Relaxed surfaces of Mo2O3 (R-3c)

Miller indices refer to the conventional cell with roughly a = 5.3 Å, c = 14.5 Å. A slab's termination, or an adsorbate's site, needn't be the most stable one. Unless it was free, the lattice is the bulk crystal's, which may come from another functional.

A (0001) slab (12 Mo and 18 O atoms), relaxed in r2SCAN+U:
30
Lattice="5.293 0 0 -2.6465 4.5838 0 0 0 29.1063" pbc="T T F"
Mo 0 0 7.932
O 1.884 0.059 8.34
O 4.299 1.602 8.34
O 1.756 2.922 8.34
Mo 0 3.056 9.468
Mo 2.646 1.528 9.68
O 0.842 1.614 10.83
O -1.669 3.048 10.83
O 0.828 4.506 10.83
Mo 0 0 11.9
Mo 0 3.056 12.242
O -0.816 1.428 13.313
O 1.818 3.164 13.313
O -1.002 4.576 13.313
Mo 2.646 1.528 14.368
Mo 0 0 14.731
O 3.462 0.1 15.785
O 1.002 1.535 15.785
O 3.475 2.948 15.785
Mo 0 3.056 16.857
Mo 2.646 1.528 17.199
O -0.828 1.606 18.269
O 1.669 3.064 18.269
O -0.842 4.498 18.269
Mo 0 0 19.418
Mo 0 3.056 19.63
O 0.762 1.468 20.759
O -1.756 3.189 20.759
O 0.994 4.51 20.759
Mo 2.646 1.528 21.166

A (01-12) slab (12 Mo and 18 O atoms), relaxed in r2SCAN+U:
30
Lattice="5.293 0 0 0 5.8273 0 0 0 24.805" pbc="T T F"
O 1.814 0.916 7.35
O 0.832 3.83 7.35
Mo 0.097 1.922 7.82
Mo 2.549 4.835 7.82
O 4.28 0.22 8.463
O 3.659 3.134 8.463
Mo 2.662 1.437 9.216
Mo 5.278 4.35 9.216
O 0.811 2.396 9.708
O 1.835 5.31 9.708
O 3.474 1.505 11.198
O 4.465 4.419 11.198
Mo 5.284 2.468 11.665
Mo 2.655 5.381 11.665
O 1.007 0.765 12.403
O 1.639 3.678 12.403
Mo 2.655 1.975 13.14
Mo 5.284 4.889 13.14
O 3.475 0.025 13.607
O 4.465 2.938 13.607
O 1.835 2.047 15.097
O 0.811 4.96 15.097
Mo 2.662 0.093 15.589
Mo 5.277 3.007 15.589
O 4.28 1.31 16.341
O 3.66 4.223 16.341
Mo 2.549 2.523 16.985
Mo 0.098 5.436 16.985
O 1.814 0.614 17.454
O 0.832 3.527 17.454

A (10-17) slab (24 Mo and 36 O atoms), relaxed in r2SCAN+U:
60
Lattice="5.293 0 0 -2.6465 11.7905 0 0 0 26.4714" pbc="T T F"
O 1.821 10.683 7.547
Mo 0.01 0.624 7.927
O 1.912 0.539 8.246
O 1.001 5.852 8.2
Mo 2.79 8.902 8.334
Mo 0.051 10.412 8.594
O 3.52 6.996 8.736
O 4.334 1.982 8.881
Mo 2.577 5.118 9.295
O 0.829 8.553 9.279
Mo -0.047 6.65 9.494
O 1.802 3.242 9.59
O -1.63 9.914 9.865
Mo 2.663 1.416 10.089
O -0.835 4.784 10.26
O 0.787 11.169 10.415
Mo 0.017 2.877 10.532
O 1.61 6.118 10.827
O 0.839 0.965 11.145
Mo 0.006 9.278 11.161
O -0.771 7.356 11.467
Mo 2.631 10.85 11.457
O 3.621 2.267 11.791
Mo 0.006 5.456 12.133
O 1.833 8.943 12.149
O 0.825 3.546 12.429
Mo 2.664 7.009 12.435
O -1.034 10.235 12.74
Mo -0.009 1.658 13.051
O 3.473 5.126 13.135
O 1.82 11.508 13.334
Mo 2.655 3.185 13.418
O 1.034 6.399 13.729
O 1.821 1.297 14.04
Mo 2.629 9.625 14.034
O 3.46 7.691 14.321
Mo -0.006 11.178 14.337
O 4.318 2.577 14.678
Mo 2.662 5.784 15.012
O 0.771 9.278 15.002
O 1.807 3.879 15.324
Mo -0.006 7.356 15.309
O -1.61 10.516 15.642
Mo 2.629 1.967 15.938
O -0.787 5.465 16.055
O 3.481 0.059 16.21
Mo -0.017 3.428 16.381
O 1.63 6.72 16.605
O 0.844 1.601 16.88
Mo 0.046 9.984 16.975
O -0.829 8.081 17.19
Mo -2.577 11.516 17.174
O 3.605 2.861 17.588
O 1.773 9.638 17.734
Mo -0.052 6.222 17.876
Mo 2.502 7.732 18.136
O 0.734 4.304 18.224
O -1.001 10.782 18.27
Mo 2.637 4.219 18.542
O 3.472 5.951 18.923
